Relaxed point defects in Ti5Al2C3 (R-3m)

Each is one defect in a periodic cell, named by the atoms that it adds and removes. Nearby atoms may have rearranged, and its site needn't be the most stable one. Unless it was free, the lattice is the bulk crystal's, which may come from another functional.

Pb in place of one Ti atom (Al18C27PbTi44), relaxed in r2SCAN:
90
Lattice="-3.0635 3.5374 16.1781 -7.6588 -4.4218 16.1781 -1.5318 -0.8844 32.3563" pbc="T T T"
Ti -3.092 -1.785 6.896
Ti -1.512 0.873 6.942
C -1.595 -0.921 7.991
Al -3.075 -1.775 11.515
Al -1.883 1.086 11.617
Ti -4.594 -2.652 13.806
Ti -3.073 -0.007 13.824
C -6.122 -3.534 14.9
C -4.595 -0.89 14.901
C -1.527 -0.881 14.88
C -3.068 1.771 14.89
Ti -6.126 -1.769 16.183
Ti -3.064 -1.769 16.183
Ti -1.532 0.884 16.176
C -4.595 -2.653 17.474
C -3.064 0.001 17.472
Ti -6.129 -3.539 18.545
Ti -4.596 -0.884 18.545
Ti -1.532 -0.884 18.544
Ti -3.064 1.768 18.545
Al -7.658 -4.422 20.829
Al -6.124 -1.767 20.832
Al -3.064 -1.769 20.832
Al -4.591 0.881 20.833
Ti -6.147 -3.549 23.118
Ti -7.66 -0.852 23.076
Ti -4.589 -0.887 23.106
Ti -1.538 -0.888 23.107
Ti -3.063 1.792 23.12
C -7.657 -2.58 24.169
C -6.13 0.002 24.239
C -4.608 -2.66 24.256
C -3.064 0.016 24.256
Ti -6.135 -1.756 25.383
Ti -3.063 -1.769 25.41
Ti -4.611 0.886 25.383
Pb -7.659 -4.422 25.985
Al -7.659 -0.87 27.692
Al -4.642 -0.858 27.678
Al -1.488 -0.859 27.678
Al -5.777 -3.335 27.796
Al -3.065 1.363 27.795
Ti -7.658 -4.421 29.972
Ti -9.188 -1.756 30.001
Ti -6.127 -1.755 30.002
Ti -3.063 -1.768 29.959
Ti -4.605 0.88 30.002
C -7.659 -2.659 31.058
C -4.59 -2.65 31.069
C -6.132 0.003 31.079
C -3.063 -0.005 31.068
Ti -6.127 -3.537 32.355
Ti -7.659 -0.884 32.361
Ti -4.592 -0.887 32.355
Ti -1.536 -0.887 32.354
Ti -3.064 1.769 32.354
C -7.659 -4.422 33.646
C -9.192 -1.769 33.649
C -3.063 -1.768 33.65
C -4.595 0.884 33.65
C -6.127 -1.769 33.651
Ti -7.661 -2.654 34.723
Ti -4.595 -2.653 34.725
Ti -6.128 -0.001 34.723
Ti -3.064 0 34.723
Al -9.19 -3.541 37.012
Al -6.129 -3.538 36.982
Al -7.656 -0.882 37.011
Al -4.596 -0.879 37.011
Ti -7.631 -2.67 39.254
Ti -6.126 0.007 39.284
C -9.127 -1.804 40.347
C -7.656 -4.42 40.418
C -6.127 -1.773 40.417
C -4.582 0.876 40.434
Ti -9.176 -3.536 41.562
Ti -6.127 -3.538 41.577
Ti -7.652 -0.898 41.561
Ti -4.602 -0.899 41.561
Al -7.647 -2.66 43.87
Al -6.127 -0.054 43.856
Ti -9.178 -3.542 46.179
Ti -7.647 -0.891 46.18
C -9.196 -1.766 47.236
Ti -6.127 0.004 48.534
C -9.191 -3.538 49.827
C -7.659 -0.884 49.829
Ti -9.193 -1.77 50.901
Al -10.725 -2.651 53.19
Ti -10.714 -2.642 57.74

Pb in place of one Al atom (Al17C27PbTi45), relaxed in r2SCAN:
90
Lattice="-3.0635 3.5374 16.1781 -7.6588 -4.4218 16.1781 -1.5318 -0.8844 32.3563" pbc="T T T"
Ti -3.065 -1.77 6.947
Ti -1.555 0.902 6.966
C -1.528 -0.882 8.085
Al -3.063 -1.768 11.52
Al -1.525 0.884 11.516
Ti -4.592 -2.651 13.807
Ti -3.059 0.003 13.806
C -6.125 -3.537 14.881
C -4.594 -0.882 14.877
C -1.529 -0.883 14.877
C -3.061 1.771 14.881
Ti -7.657 -4.421 16.177
Ti -3.061 -1.767 16.17
C -4.589 -2.65 17.455
C -3.062 -0.004 17.455
Ti -6.104 -3.524 18.528
Ti -4.594 -0.885 18.535
Ti -1.533 -0.885 18.536
Ti -3.064 1.742 18.528
Pb -7.655 -4.42 20.841
Al -3.061 -1.767 20.844
Al -6.074 -1.688 20.843
Al -4.633 0.804 20.843
Ti -6.096 -3.52 23.144
Ti -7.655 -0.875 23.125
Ti -4.588 -0.884 23.14
Ti -1.531 -0.884 23.14
Ti -3.059 1.74 23.145
C -7.655 -2.651 24.263
C -4.587 -2.648 24.292
C -6.124 0.003 24.278
C -3.06 -0.003 24.292
Ti -7.655 -4.419 25.412
Ti -6.128 -1.763 25.425
Ti -3.059 -1.766 25.432
Ti -4.596 0.889 25.425
Al -6.129 -3.538 27.693
Al -7.657 -0.882 27.697
Al -4.596 -0.882 27.697
Al -1.526 -0.881 27.698
Al -3.06 1.775 27.694
Ti -7.653 -4.419 29.983
Ti -9.187 -1.767 29.986
Ti -6.123 -1.769 29.983
Ti -3.06 -1.767 29.985
Ti -4.591 0.886 29.984
C -7.657 -2.652 31.059
C -4.593 -2.652 31.059
C -6.125 0 31.055
C -3.061 0.001 31.059
Ti -9.185 -3.536 32.349
Ti -7.655 -0.886 32.35
Ti -4.595 -0.886 32.349
Ti -6.125 -3.536 32.352
C -7.657 -4.421 33.643
C -6.126 -1.769 33.643
C -4.598 0.888 33.633
C -9.189 -1.768 33.654
C -3.062 -1.768 33.654
Ti -7.653 -2.656 34.725
Ti -4.6 -2.656 34.725
Ti -6.127 0.001 34.714
Ti -3.087 0.013 34.706
Al -9.144 -3.618 37.021
Al -6.122 -3.535 37.02
Al -7.562 -0.878 37.021
Al -4.683 -0.877 37.021
Ti -7.649 -2.654 39.303
Ti -6.123 0.006 39.318
C -9.187 -1.766 40.442
C -7.654 -4.419 40.456
C -6.123 -1.767 40.456
C -4.596 0.889 40.47
Ti -9.181 -3.532 41.603
Ti -6.123 -3.535 41.6
Ti -7.655 -0.888 41.603
Ti -4.592 -0.888 41.603
Al -7.656 -2.653 43.875
Al -6.125 -0.002 43.875
Ti -9.187 -3.535 46.164
Ti -7.657 -0.881 46.161
C -9.188 -1.768 47.237
Ti -10.719 -2.649 48.527
Ti -7.659 -2.649 48.528
Ti -6.129 0.001 48.527
C -9.189 -3.537 49.832
C -7.658 -0.883 49.822
Ti -9.191 -1.763 50.903
Al -10.768 -2.573 53.2
Ti -10.713 -2.648 57.781

Pb in place of one C atom (Al18C26PbTi45), relaxed in r2SCAN:
90
Lattice="-3.0635 3.5374 16.1781 -7.6588 -4.4218 16.1781 -1.5318 -0.8844 32.3563" pbc="T T T"
Ti -3.059 -1.766 6.963
Ti -1.532 0.879 6.963
C -1.532 -0.885 8.106
Al -3.077 -1.776 11.497
Al -1.524 0.884 11.505
Ti -4.594 -2.652 13.772
Ti -3.077 -0.019 13.758
C -3.077 1.776 14.822
C -6.123 -3.535 14.855
C -4.595 -0.889 14.855
C -1.535 -0.886 14.859
Ti -6.11 -1.778 16.142
Ti -3.08 -1.778 16.142
Ti -1.664 0.961 16.057
C -4.595 -2.653 17.444
C -3.09 0.002 17.44
Ti -6.118 -3.532 18.542
Ti -4.596 -0.895 18.541
Ti -3.068 1.77 18.524
Ti -1.915 -1.106 18.742
Al -7.644 -4.413 20.835
Al -4.596 0.869 20.834
Al -6.037 -1.822 20.961
Al -3.155 -1.822 20.96
Ti -7.658 -0.885 23.118
Ti -1.533 -0.885 23.118
Ti -3.068 1.771 23.141
Ti -6.13 -3.539 23.162
Ti -4.596 -0.881 23.162
C -4.596 -2.653 24.305
C -7.663 -2.649 24.283
C -6.132 0.002 24.284
C -3.058 0.002 24.284
Ti -7.659 -4.422 25.424
Ti -6.134 -1.766 25.429
Ti -3.057 -1.765 25.43
Ti -4.595 0.886 25.427
Al -6.137 -3.543 27.685
Al -7.663 -0.872 27.677
Al -4.599 -0.88 27.676
Al -1.525 -0.88 27.674
Al -3.06 1.775 27.683
Ti -3.062 -1.768 29.924
Ti -9.18 -1.747 29.937
Ti -6.138 -1.747 29.936
Ti -4.618 0.882 29.936
Ti -7.657 -4.421 29.982
C -7.658 -2.648 31.039
C -4.582 -2.645 30.998
C -6.131 0.002 31.033
C -3.064 -0.015 31.001
Ti -5.995 -3.461 32.235
Ti -3.063 1.616 32.235
Ti -7.659 -0.864 32.32
Ti -4.602 -0.88 32.328
C -3.064 -1.769 33.631
C -9.206 -1.747 33.618
C -6.112 -1.746 33.617
C -4.606 0.861 33.619
Pb -7.657 -4.421 33.981
Ti -4.593 -2.652 34.702
Ti -6.137 0.005 34.719
Ti -3.064 -0.005 34.703
Ti -7.66 -2.209 34.92
Al -4.609 -0.878 37.013
Al -9.245 -3.503 37.054
Al -6.073 -3.506 37.055
Al -7.66 -0.78 37.139
Ti -7.659 -2.652 39.296
Ti -6.124 -0.002 39.341
C -7.659 -4.422 40.44
C -9.19 -1.774 40.462
C -6.128 -1.774 40.462
C -4.591 0.888 40.463
Ti -9.187 -3.539 41.595
Ti -6.131 -3.54 41.594
Ti -7.659 -0.892 41.608
Ti -4.594 -0.885 41.605
Al -7.65 -2.663 43.855
Al -6.125 -0.005 43.854
Ti -9.166 -3.539 46.115
Ti -7.645 -0.905 46.114
C -9.186 -1.771 47.217
Ti -9.183 -5.302 48.506
Ti -6.127 -0.008 48.506
C -9.179 -3.562 49.796
C -7.632 -0.883 49.796
Ti -8.807 -1.992 51.098
Al -10.72 -2.717 53.232
Ti -10.722 -2.649 57.774
